Relaxed structures from a DFT study of these cases:
- an O vacancy with added 2 H near the interface of monoclinic HfO2(001) on amorphous SiO2
- an O vacancy near the interface of monoclinic HfO2(001) on amorphous SiO2

They can include metastable forms and reference structures, such as a clean host or a free molecule. Learned potentials proposed many of the starting structures, and made any amorphous part.

A periodic cell (H2Hf50O177Si39, charge +2), relaxed in r2SCAN:
268
Lattice="11.4649 0 0 0.1224 11.5557 0 0 0 26.6217" pbc="T T T"
O 0.529 4.075 0.042
O 10.475 1.836 0.095
O 2.881 8.636 0.085
O 7.931 8.84 0.114
O 3.433 11.312 0.09
O 1.177 6.728 0.204
O 6.121 4.151 0.304
O 2.773 2.285 0.516
O 9.641 5.286 0.542
O 0.586 9.303 0.502
O 7.44 0.246 0.629
Hf 5.668 11.393 0.654
O 5.468 6.994 0.751
Hf 3.554 6.771 0.913
Hf 9.992 9.012 0.958
Hf 0.769 2.23 1.201
Hf 7.739 4.491 1.224
Hf 9.116 0.784 1.386
Hf 4.7 3.182 1.372
Hf 2.395 10.092 1.534
Hf 0.127 5.579 1.564
Hf 6.82 7.99 1.666
O 1.176 0.307 1.778
O 8.286 2.686 1.807
O 3.591 4.898 1.756
O 5.831 9.719 1.884
O 10.63 7.353 2.008
O 5.462 1.451 2.377
O 10.122 10.691 2.405
O 0.904 3.768 2.537
O 7.743 6.162 2.464
O 3.277 8.349 2.567
O 10.804 1.748 2.736
O 8.608 8.668 2.725
O 6.285 4.028 2.826
O 1.651 6.268 2.836
O 3.837 10.966 2.785
O 3.529 2.848 3.243
O 10.322 5.112 3.239
O 8.134 0.556 3.291
O 1.234 9.73 3.274
O 5.882 7.575 3.501
Hf 0.325 11.551 3.637
Hf 7.123 2.285 3.664
Hf 2.61 4.616 3.681
Hf 9.488 6.961 3.692
Hf 4.821 9.341 3.726
Hf 3.965 1.047 4.02
Hf 10.852 3.348 4.13
Hf 1.757 7.928 4.11
Hf 8.664 10.299 4.078
Hf 6.309 5.686 4.158
O 1.926 0.788 4.421
O 6.647 10.03 4.449
O 8.842 3.036 4.502
O 4.309 5.392 4.486
O 11.214 7.553 4.575
O 5.855 1.301 5.052
O 1.294 3.629 5.105
O 8.209 5.915 5.124
O 10.538 10.538 5.054
O 3.634 8.233 5.163
O 11.13 1.461 5.341
O 4.358 10.71 5.349
O 6.578 3.764 5.398
O 2.046 6.072 5.427
O 8.932 8.375 5.382
O 3.587 2.042 5.937
O 1.351 8.97 5.929
O 8.274 11.281 5.944
O 10.487 4.372 5.968
O 5.953 6.576 6.074
Hf 1.577 1.742 6.267
Hf 8.476 4.037 6.314
Hf 10.838 8.626 6.325
Hf 6.278 10.942 6.267
Hf 3.921 6.367 6.355
Hf 9.897 0.412 6.695
Hf 5.309 2.735 6.713
Hf 3.091 9.651 6.72
Hf 0.75 5.074 6.765
Hf 7.702 7.332 6.771
O 8.938 2.218 7.139
O 6.688 9.091 7.094
O 2.133 11.451 7.053
O 4.364 4.533 7.158
O 11.29 6.858 7.248
O 6.188 1.027 7.682
O 1.652 3.384 7.727
O 10.869 10.279 7.66
O 8.568 5.625 7.785
O 3.998 7.963 7.78
O 4.771 10.507 7.925
O 0.097 1.311 7.953
O 6.999 3.598 7.998
O 2.434 5.95 8.046
O 9.332 8.186 8.049
O 2.006 9.319 8.52
O 8.834 0.089 8.55
O 4.29 2.44 8.624
O 11.132 4.718 8.648
O 6.672 7.011 8.736
Hf 7.906 1.847 8.907
Hf 3.29 4.251 8.924
Hf 5.676 8.778 8.93
Hf 1.085 11.132 8.87
Hf 10.228 6.527 9.068
Hf 4.706 0.516 9.237
Hf 9.39 9.826 9.345
Hf 0.159 2.904 9.362
Hf 7.096 5.141 9.356
Hf 2.491 7.591 9.437
O 2.693 0.288 9.702
O 7.381 9.583 9.683
O 9.617 2.487 9.86
O 5.111 4.91 9.911
O 0.538 7.12 9.913
O 11.268 10.131 10.22
O 6.524 0.84 10.311
O 2.038 3.16 10.323
O 4.439 7.708 10.429
H 4.062 2.494 10.5
O 8.84 5.462 10.498
O 5.113 10.225 10.504
O 0.402 1.001 10.556
O 7.329 3.297 10.571
O 2.821 5.587 10.649
O 9.721 7.931 10.747
O 4.261 1.741 11.076
O 2.13 8.858 11.129
O 8.951 10.921 11.153
O 11.246 3.885 11.264
Hf 2.185 1.19 11.588
Hf 9.228 3.622 11.611
Hf 4.586 5.925 11.645
H 6.649 6.08 11.646
Hf 7.056 10.414 11.594
Hf 0.15 8.263 11.71
Hf 10.721 11.5 11.846
Hf 6.218 2.193 11.881
Hf 3.868 9.465 11.932
Hf 1.535 4.578 12.065
O 7.417 8.615 12.222
O 3.107 11.19 12.344
Hf 8.53 7.016 12.382
O 5.015 3.84 12.506
O 1.468 6.859 12.571
O 10.98 9.81 12.728
O 9.673 1.665 12.807
O 7.268 0.654 12.903
O 2.536 2.869 12.862
O 3.995 7.687 13.019
O 0.719 0.623 13.121
O 7.65 3.06 13.092
O 9.355 4.954 13.104
O 5.504 10.482 13.093
O 10.513 7.069 13.181
O 3.27 5.379 13.284
O 4.805 1.555 13.565
Si 4.004 3.059 13.56
Si 2.696 6.876 13.627
Si 8.304 1.683 13.7
O 0.467 4.763 13.682
Si 10.59 5.582 13.984
Si 5.065 0.015 14.26
O 8.13 6.981 14.337
O 1.613 9.809 14.251
Si 0.861 11.283 14.473
O 10.807 11.066 15.034
O 3.885 3.452 15.069
O 2.268 7.394 15.091
O 3.955 10.986 15.076
O 8.242 1.662 15.312
O 6.167 0.253 15.392
O 8.945 9.185 15.513
O 10.405 5.398 15.57
Si 1.591 8.803 15.552
O 1.574 0.422 15.685
Si 8.249 7.718 15.762
O 11.499 8.676 15.933
Si 10.338 9.827 16
Si 6.909 1.384 16.27
Si 2.935 11.119 16.316
O 6.021 2.745 16.417
O 6.779 7.858 16.386
Si 4.619 3.578 16.501
O 4.774 5.164 16.726
O 2.432 9.607 16.689
O 9.086 6.987 16.969
Si 10.281 5.908 17.11
O 3.561 2.975 17.545
O 10.227 10.391 17.485
O 3.469 0.332 17.553
O 0.205 6.6 17.562
O 4.595 7.707 17.64
O 7.202 0.781 17.73
Si 6.106 8.311 17.776
Si 4.232 6.143 17.913
O 6.347 9.898 17.854
O 2.655 5.982 18.121
O 10.019 4.757 18.254
Si 3.11 1.685 18.395
O 1.532 1.671 18.696
Si 7.041 11.066 18.738
Si 1.248 6.391 18.78
Si 10.079 10.601 19.075
O 5.04 5.632 19.214
O 6.69 7.68 19.164
O 8.483 10.68 19.384
O 10.752 0.387 19.472
O 1.405 7.75 19.619
O 4.009 1.716 19.714
Si 10.739 4.413 19.709
O 0.679 5.221 19.735
Si 0.407 1.48 19.858
O 10.786 9.376 19.867
O 5.945 11.343 19.887
O 11.057 2.859 19.955
Si 6.183 6.416 20.04
O 7.43 5.451 20.334
Si 0.763 8.939 20.48
O 1.833 10.166 20.458
Si 4.843 0.767 20.714
O 9.835 4.862 20.975
O 1.202 1.036 21.221
O 5.885 1.686 21.524
O 5.479 6.802 21.46
O 3.692 0.002 21.596
Si 8.358 5.005 21.581
Si 2.206 11.264 21.607
O 5.241 4.17 21.965
O 0.56 8.495 22.031
O 7.773 3.586 22.167
Si 6.272 2.987 22.375
Si 5.04 5.676 22.539
O 8.31 6.174 22.73
O 1.706 10.624 23.037
O 3.544 5.799 23.076
Si 0.748 9.332 23.4
O 5.989 5.805 23.849
O 6.062 2.475 23.911
Si 7.378 6.575 24.009
O 10.774 9.789 23.963
O 10.118 0.686 24.322
O 7.102 8.14 24.27
O 11.233 2.974 24.402
O 1.693 4.691 24.35
Si 3.213 5.162 24.534
O 8.271 10.397 24.498
O 3.524 1.414 24.583
O 1.338 8.391 24.581
O 10.684 5.484 24.758
Si 9.8 10.751 24.795
Si 4.801 2.419 24.892
O 4.117 3.872 24.942
Si 0.321 4.351 25.049
Si 11.078 1.604 25.192
Si 7.265 9.396 25.287
O 8.111 6 25.352
O 1.112 1.069 25.681
O 3.454 6.216 25.684
O 5.931 10.182 25.713
Si 9.665 6.194 25.783
Si 2.75 1.083 25.968
O 10.124 7.704 26.013
Si 1.381 8.208 26.176
O 5.204 1.813 26.371
O 9.963 10.762 26.422

A periodic cell (H2Hf50O177Si39, charge +2), relaxed in r2SCAN:
268
Lattice="11.4649 0 0 0.1224 11.5557 0 0 0 26.6217" pbc="T T T"
O 0.532 4.072 0.035
O 10.477 1.834 0.086
O 2.885 8.633 0.082
O 7.937 8.843 0.116
O 3.435 11.308 0.088
O 1.181 6.726 0.201
O 6.117 4.151 0.291
O 2.774 2.281 0.509
O 9.649 5.283 0.544
O 0.59 9.3 0.497
O 7.442 0.247 0.618
O 5.474 6.997 0.747
Hf 5.671 11.392 0.651
Hf 3.56 6.771 0.909
Hf 9.996 9.011 0.956
Hf 0.771 2.226 1.192
Hf 7.736 4.493 1.21
Hf 9.117 0.784 1.377
Hf 4.699 3.182 1.363
Hf 2.397 10.087 1.533
Hf 0.133 5.577 1.56
Hf 6.824 7.992 1.667
O 1.177 0.302 1.771
O 8.284 2.686 1.794
O 3.592 4.899 1.752
O 5.838 9.723 1.889
O 10.634 7.353 2.005
O 5.463 1.449 2.369
O 10.122 10.691 2.399
O 0.909 3.764 2.53
O 7.746 6.16 2.457
O 3.28 8.345 2.568
O 10.804 1.745 2.725
O 8.611 8.667 2.727
O 6.284 4.03 2.811
O 1.651 6.265 2.84
O 3.838 10.961 2.785
O 3.531 2.846 3.234
O 10.327 5.109 3.233
O 8.131 0.553 3.282
O 1.233 9.724 3.27
O 5.884 7.574 3.499
Hf 7.118 2.283 3.648
Hf 0.32 11.544 3.626
Hf 2.615 4.614 3.679
Hf 9.494 6.959 3.687
Hf 4.824 9.34 3.733
Hf 3.965 1.045 4.012
Hf 10.861 3.345 4.116
Hf 1.765 7.926 4.114
Hf 8.656 10.3 4.079
Hf 6.312 5.684 4.15
O 1.924 0.781 4.409
O 8.847 3.027 4.487
O 4.313 5.389 4.486
O 6.645 10.024 4.463
O 11.219 7.547 4.577
O 5.853 1.3 5.041
O 10.536 10.532 5.05
O 1.295 3.626 5.097
O 8.213 5.916 5.115
O 3.642 8.234 5.17
O 11.13 1.454 5.329
O 6.581 3.764 5.372
O 2.053 6.069 5.432
O 8.936 8.375 5.382
O 4.36 10.713 5.355
O 3.579 2.042 5.919
O 1.359 8.968 5.929
O 8.27 11.282 5.944
O 10.489 4.376 5.951
O 5.961 6.573 6.072
Hf 1.573 1.72 6.251
Hf 8.482 4.022 6.284
Hf 10.848 8.627 6.323
Hf 6.269 10.95 6.284
Hf 3.928 6.355 6.364
Hf 9.898 0.405 6.692
Hf 5.302 2.741 6.691
Hf 3.104 9.649 6.735
Hf 0.747 5.072 6.753
Hf 7.708 7.345 6.759
O 2.123 11.438 7.041
O 8.955 2.215 7.129
O 6.697 9.092 7.104
O 4.35 4.53 7.161
O 11.313 6.861 7.251
O 6.192 1.05 7.672
O 1.638 3.365 7.711
O 10.874 10.273 7.657
O 8.606 5.631 7.763
O 4.007 7.946 7.793
O 0.087 1.3 7.949
O 4.783 10.511 7.946
O 7.024 3.614 7.961
O 2.425 5.924 8.062
O 9.345 8.178 8.053
O 8.839 0.083 8.547
O 2.013 9.299 8.526
O 4.294 2.458 8.576
O 11.132 4.705 8.64
O 6.663 6.988 8.732
Hf 7.887 1.834 8.886
Hf 3.188 4.162 8.901
Hf 5.677 8.791 8.939
Hf 1.079 11.119 8.869
Hf 10.276 6.534 9.071
Hf 4.696 0.587 9.289
Hf 7.231 5.168 9.287
Hf 0.1 2.878 9.376
Hf 2.515 7.575 9.444
Hf 9.397 9.824 9.355
O 2.697 0.266 9.666
O 7.398 9.546 9.697
O 9.572 2.48 9.878
O 5.162 4.83 9.899
O 0.57 7.082 9.93
H 5.373 3.935 10.209
O 11.283 10.109 10.22
O 6.593 0.795 10.283
O 1.962 3.159 10.303
O 4.464 7.649 10.44
O 0.428 0.986 10.544
O 7.241 3.309 10.54
O 8.87 5.447 10.483
O 5.124 10.19 10.519
O 2.889 5.522 10.672
O 9.74 7.914 10.753
O 4.318 1.631 11.072
O 2.15 8.82 11.128
O 8.976 10.892 11.168
O 11.205 3.866 11.283
Hf 2.295 1.2 11.527
Hf 9.175 3.595 11.633
Hf 7.068 10.398 11.601
H 6.633 6.07 11.71
Hf 0.158 8.259 11.714
Hf 4.567 5.96 11.757
Hf 6.137 2.098 11.85
Hf 3.876 9.468 11.948
Hf 10.757 11.507 11.854
Hf 1.511 4.553 12.057
O 7.419 8.604 12.247
O 3.055 11.146 12.348
Hf 8.535 7.014 12.41
O 5.004 3.855 12.478
O 1.465 6.839 12.573
O 11.009 9.806 12.729
O 9.649 1.654 12.794
O 2.545 2.879 12.839
O 7.249 0.611 12.907
O 3.981 7.664 13.041
O 0.726 0.644 13.125
O 7.612 3.028 13.062
O 9.335 4.946 13.109
O 5.487 10.481 13.101
O 10.516 7.056 13.193
O 3.256 5.378 13.332
Si 4.005 3.073 13.55
O 4.8 1.567 13.599
Si 8.273 1.665 13.682
O 0.458 4.747 13.687
Si 2.661 6.869 13.659
Si 10.58 5.563 13.99
Si 5.057 0.015 14.273
O 1.606 9.823 14.275
O 8.141 6.985 14.358
Si 0.864 11.307 14.474
O 10.804 11.082 15.03
O 3.89 3.478 15.058
O 2.24 7.405 15.112
O 3.944 10.988 15.085
O 8.227 1.657 15.297
O 6.16 0.24 15.407
O 8.939 9.203 15.523
O 10.391 5.383 15.575
Si 1.575 8.823 15.575
O 1.569 0.435 15.701
Si 8.261 7.73 15.781
O 11.485 8.698 15.96
Si 10.329 9.855 16.005
Si 6.905 1.383 16.268
Si 2.928 11.128 16.329
O 6.015 2.742 16.414
O 6.79 7.853 16.404
Si 4.618 3.583 16.494
O 4.783 5.168 16.732
O 2.426 9.617 16.711
O 9.11 7.003 16.98
Si 10.29 5.907 17.113
O 3.555 2.98 17.534
O 0.228 6.584 17.546
O 10.212 10.428 17.487
O 3.469 0.338 17.564
O 7.207 0.789 17.731
O 4.604 7.711 17.651
Si 6.114 8.316 17.789
Si 4.245 6.144 17.922
O 6.358 9.903 17.858
O 2.671 5.981 18.137
O 10.023 4.769 18.268
Si 3.111 1.696 18.397
O 1.534 1.685 18.705
Si 7.043 11.076 18.741
Si 1.258 6.396 18.779
Si 10.077 10.622 19.079
O 5.058 5.635 19.22
O 6.698 7.691 19.178
O 8.482 10.697 19.398
O 10.752 0.403 19.483
O 1.404 7.765 19.602
O 4.014 1.735 19.714
Si 10.746 4.427 19.721
O 0.684 5.237 19.744
Si 0.411 1.493 19.867
O 10.788 9.391 19.86
O 5.939 11.351 19.882
O 11.064 2.874 19.969
Si 6.195 6.422 20.051
O 7.442 5.461 20.345
Si 0.765 8.951 20.471
O 1.835 10.178 20.455
Si 4.844 0.779 20.711
O 9.846 4.873 20.991
O 1.205 1.045 21.23
O 5.892 1.69 21.522
O 5.487 6.806 21.469
O 3.694 0.013 21.593
Si 8.367 5.009 21.593
Si 2.209 11.272 21.608
O 5.249 4.173 21.965
O 0.565 8.5 22.021
O 7.781 3.587 22.172
Si 6.279 2.989 22.375
Si 5.045 5.677 22.542
O 8.314 6.171 22.748
O 1.711 10.624 23.036
O 3.546 5.798 23.073
Si 0.753 9.332 23.393
O 6.065 2.475 23.91
O 5.987 5.8 23.857
Si 7.377 6.57 24.022
O 10.778 9.786 23.959
O 10.12 0.682 24.315
O 1.689 4.699 24.344
O 7.102 8.135 24.279
O 11.238 2.971 24.395
Si 3.212 5.16 24.529
O 8.274 10.392 24.495
O 3.527 1.406 24.577
O 1.342 8.389 24.576
O 10.677 5.478 24.755
Si 9.804 10.748 24.789
Si 4.801 2.416 24.887
O 4.109 3.865 24.935
Si 0.32 4.349 25.043
Si 11.081 1.6 25.184
Si 7.269 9.395 25.289
O 8.107 5.995 25.368
O 1.115 1.064 25.676
O 3.459 6.211 25.682
O 5.933 10.179 25.713
Si 9.666 6.19 25.785
Si 2.752 1.077 25.963
O 10.125 7.701 26.011
Si 1.385 8.206 26.171
O 5.203 1.81 26.366
O 9.966 10.76 26.417

A periodic cell (H2Hf50O177Si39, charge +3, net moment 1 μB), relaxed in r2SCAN:
268
Lattice="11.4649 0 0 0.1224 11.5557 0 0 0 26.6217" pbc="T T T"
O 0.534 4.083 0.03
O 10.482 1.812 0.101
O 1.256 6.727 0.12
O 2.932 8.645 0.097
O 7.942 8.805 0.103
O 3.444 11.325 0.08
O 6.144 4.153 0.31
O 2.781 2.291 0.538
O 9.655 5.267 0.527
O 0.618 9.274 0.491
O 7.452 0.223 0.63
O 5.365 7.001 0.743
Hf 5.678 11.382 0.671
Hf 9.998 8.994 0.961
Hf 3.48 6.806 1.117
Hf 0.775 2.212 1.202
Hf 7.763 4.46 1.229
Hf 9.123 0.76 1.395
Hf 4.73 3.174 1.398
Hf 2.416 10.113 1.542
Hf 0.105 5.537 1.58
Hf 6.8 7.949 1.634
O 1.186 0.296 1.772
O 8.302 2.656 1.811
O 3.623 4.883 1.769
O 5.854 9.697 1.887
O 10.675 7.333 1.998
O 5.476 1.433 2.388
O 7.743 6.147 2.438
O 10.137 10.663 2.404
O 0.911 3.766 2.533
O 3.29 8.348 2.582
O 10.821 1.731 2.738
O 8.61 8.637 2.704
O 6.303 4.003 2.829
O 1.715 6.28 2.76
O 3.865 10.953 2.779
O 10.331 5.094 3.213
O 8.15 0.534 3.295
O 3.548 2.842 3.259
O 1.254 9.725 3.27
O 5.878 7.55 3.475
Hf 7.139 2.263 3.679
Hf 2.619 4.596 3.694
Hf 9.488 6.955 3.691
Hf 4.856 9.338 3.743
Hf 0.334 11.54 3.651
Hf 3.978 1.035 4.037
Hf 10.861 3.323 4.145
Hf 1.754 7.926 4.131
Hf 8.677 10.275 4.082
Hf 6.318 5.665 4.162
O 1.937 0.774 4.417
O 8.856 3.023 4.501
O 4.316 5.384 4.478
O 6.663 10.008 4.455
O 11.221 7.535 4.566
O 5.869 1.29 5.058
O 1.305 3.615 5.101
O 8.222 5.909 5.104
O 10.551 10.527 5.051
O 3.642 8.231 5.158
O 11.141 1.452 5.339
O 4.377 10.705 5.349
O 6.591 3.758 5.398
O 2.048 6.062 5.399
O 8.943 8.364 5.369
O 3.597 2.027 5.938
O 1.356 8.957 5.926
O 8.286 11.264 5.941
O 10.495 4.367 5.956
O 5.959 6.568 6.061
Hf 1.589 1.73 6.28
Hf 8.484 4.027 6.324
Hf 10.84 8.616 6.335
Hf 6.291 10.935 6.284
Hf 3.926 6.361 6.356
Hf 9.903 0.403 6.706
Hf 5.318 2.728 6.723
Hf 3.102 9.644 6.73
Hf 0.755 5.067 6.771
Hf 7.705 7.325 6.775
O 2.141 11.44 7.049
O 8.946 2.21 7.136
O 4.371 4.528 7.148
O 6.695 9.082 7.091
O 11.297 6.849 7.24
O 6.196 1.017 7.683
O 1.658 3.373 7.721
O 10.876 10.266 7.657
O 8.571 5.617 7.773
O 4.006 7.953 7.775
O 4.777 10.499 7.926
O 0.106 1.299 7.951
O 7.007 3.588 7.998
O 2.438 5.942 8.03
O 9.338 8.178 8.04
O 8.842 0.083 8.548
O 2.013 9.311 8.515
O 4.297 2.436 8.616
O 11.139 4.711 8.637
O 6.68 7.006 8.727
Hf 7.913 1.84 8.917
Hf 3.298 4.247 8.926
Hf 5.68 8.772 8.94
Hf 1.092 11.123 8.879
Hf 10.23 6.519 9.073
Hf 4.707 0.515 9.244
Hf 0.165 2.898 9.366
Hf 7.099 5.135 9.359
Hf 2.494 7.584 9.443
Hf 9.393 9.816 9.353
O 2.696 0.284 9.701
O 7.383 9.584 9.677
O 9.623 2.482 9.855
O 5.113 4.905 9.903
O 0.54 7.114 9.908
O 11.272 10.129 10.218
O 6.527 0.84 10.313
O 2.048 3.159 10.319
O 4.446 7.705 10.423
H 4.045 2.51 10.543
O 8.851 5.456 10.481
O 5.116 10.225 10.505
O 0.406 0.999 10.554
O 7.336 3.294 10.572
O 2.825 5.589 10.641
O 9.722 7.933 10.737
O 4.264 1.735 11.078
O 2.135 8.852 11.123
O 8.954 10.919 11.149
O 11.251 3.88 11.258
Hf 2.185 1.189 11.598
Hf 9.232 3.618 11.614
Hf 4.589 5.921 11.647
H 6.655 6.072 11.626
Hf 7.056 10.419 11.598
Hf 0.15 8.262 11.71
Hf 10.722 11.501 11.849
Hf 6.221 2.193 11.888
Hf 3.873 9.465 11.936
Hf 1.536 4.58 12.069
O 7.407 8.615 12.211
O 3.105 11.186 12.342
Hf 8.524 7.021 12.39
O 5.014 3.842 12.496
O 1.466 6.856 12.568
O 10.979 9.808 12.723
O 9.675 1.671 12.802
O 7.275 0.655 12.903
O 2.541 2.872 12.864
O 3.997 7.682 13.013
O 0.721 0.627 13.119
O 7.653 3.062 13.094
O 9.349 4.964 13.092
O 5.504 10.491 13.094
O 10.507 7.076 13.178
O 3.268 5.379 13.278
O 4.807 1.562 13.571
Si 4.009 3.066 13.564
Si 2.695 6.878 13.625
Si 8.309 1.685 13.703
O 0.458 4.764 13.676
Si 10.584 5.586 13.98
O 1.613 9.816 14.247
Si 5.066 0.02 14.268
O 8.107 6.991 14.334
Si 0.863 11.288 14.475
O 10.804 11.073 15.023
O 3.905 3.486 15.065
O 2.265 7.398 15.085
O 3.957 10.989 15.083
O 8.25 1.666 15.313
O 6.173 0.261 15.393
Si 1.586 8.807 15.548
O 8.938 9.192 15.493
O 10.387 5.404 15.561
O 1.575 0.428 15.684
Si 8.23 7.735 15.76
O 11.492 8.682 15.92
Si 10.33 9.832 15.986
Si 6.915 1.393 16.273
Si 2.932 11.121 16.321
O 6.03 2.754 16.416
O 6.766 7.892 16.392
Si 4.63 3.589 16.505
O 2.424 9.61 16.688
O 4.793 5.17 16.758
O 9.065 6.997 16.96
Si 10.259 5.918 17.099
O 3.561 2.976 17.53
O 10.212 10.392 17.472
O 3.458 0.332 17.563
O 0.181 6.612 17.551
O 4.573 7.72 17.631
O 7.204 0.793 17.734
Si 6.078 8.337 17.778
Si 4.21 6.158 17.917
O 6.31 9.925 17.867
O 2.63 5.982 18.089
O 9.996 4.766 18.24
Si 3.098 1.696 18.386
O 1.517 1.694 18.676
Si 7.031 11.083 18.743
Si 1.23 6.398 18.76
Si 10.067 10.608 19.06
O 6.648 7.712 19.177
O 4.978 5.677 19.255
O 8.472 10.68 19.379
O 10.739 0.396 19.451
O 1.404 7.758 19.595
O 3.989 1.735 19.712
Si 10.717 4.425 19.691
O 0.655 5.236 19.724
Si 0.388 1.496 19.831
O 11.034 2.872 19.942
O 10.779 9.385 19.855
O 5.954 11.385 19.905
Si 6.139 6.454 20.058
O 7.384 5.484 20.338
O 1.824 10.18 20.437
Si 0.76 8.948 20.451
Si 4.822 0.79 20.715
O 9.805 4.874 20.954
O 1.185 1.057 21.197
O 5.454 6.835 21.497
O 3.673 0.015 21.589
O 5.828 1.719 21.561
Si 8.332 5.025 21.561
Si 2.187 11.287 21.578
O 5.182 4.206 22.014
O 0.57 8.498 22.007
O 7.733 3.614 22.153
Si 6.237 3.024 22.383
Si 5.028 5.717 22.58
O 8.3 6.183 22.726
O 1.676 10.658 23.014
O 3.543 5.87 23.175
Si 0.754 9.345 23.363
O 6.062 2.544 23.938
O 5.983 5.827 23.886
Si 7.383 6.589 24.004
O 10.776 9.737 23.97
O 10.147 0.643 24.319
O 1.663 4.611 24.306
O 7.101 8.152 24.259
O 11.177 2.953 24.407
Si 3.148 5.12 24.542
O 1.408 8.428 24.542
O 8.277 10.398 24.508
O 3.529 1.487 24.596
O 10.687 5.483 24.74
Si 9.814 10.717 24.793
Si 4.819 2.462 24.929
O 4.126 3.933 25.033
Si 0.283 4.319 25.035
Si 11.077 1.577 25.196
Si 7.269 9.396 25.286
O 8.118 6.021 25.351
O 1.127 1.09 25.688
O 5.936 10.173 25.728
O 3.199 6.192 25.78
Si 9.672 6.186 25.773
Si 2.766 1.107 25.975
O 10.169 7.68 26.023
Si 1.455 8.261 26.127
O 5.218 1.822 26.39
O 9.982 10.727 26.422
